Relaxed structures: Fm-3m Xe(111) on Fm-3m Mg2Si(111)

1 cell of Xe(111) on 1 of Mg2Si(111), with [01-1] along [10-1]; the film is strained by +3.3% and +3.3% in the plane and −1.2% along its normal. The learned potential PET-MAD placed the film on the substrate, for up to three pairs of terminations. DFT then relaxed up to 6 Å on each side of the interface, with the rest of the substrate held and the rest of the film rigid, and the same atoms of each slab alone.

The interface (Mg14Si7Xe6), relaxed in r2SCAN+rVV10:
27
Lattice="4.4702 0 0 -2.2351 3.8713 0 0 0 57.6" pbc="T T F"
Mg 0 2.584 6.643
Si 0 0.001 7.322
Mg 2.236 1.291 8.313
Mg 0.001 0.001 10.092
Si 2.236 1.291 11.025
Mg 0 2.581 11.921
Mg 2.235 1.29 13.746
Si 0 2.581 14.659
Mg 0 0 15.571
Mg 0 2.581 17.396
Si 0 0 18.308
Mg 2.235 1.29 19.221
Mg 0 0 21.046
Si 2.235 1.29 21.958
Mg 0 2.581 22.871
Mg 2.235 1.29 24.696
Si -0.001 2.581 25.603
Mg 4.469 0 26.531
Mg -0.005 2.582 28.317
Si 4.465 0.001 29.311
Mg 2.231 1.29 29.963
Xe 2.223 1.267 33.387
Xe -0.014 2.536 36.817
Xe 2.235 3.787 40.313
Xe 2.235 1.206 43.804
Xe -0.021 2.486 47.377
Xe 2.267 3.774 50.947

The strained slab of Fm-3m Xe(111) alone (Xe6), relaxed in r2SCAN+rVV10:
6
Lattice="4.4702 0 0 -2.2351 3.8713 0 0 0 32" pbc="T T F"
Xe 2.242 1.18 7.11
Xe -0.028 2.49 10.682
Xe 2.234 3.78 14.255
Xe 2.234 1.199 17.747
Xe -0.021 2.479 21.32
Xe 2.266 3.767 24.89
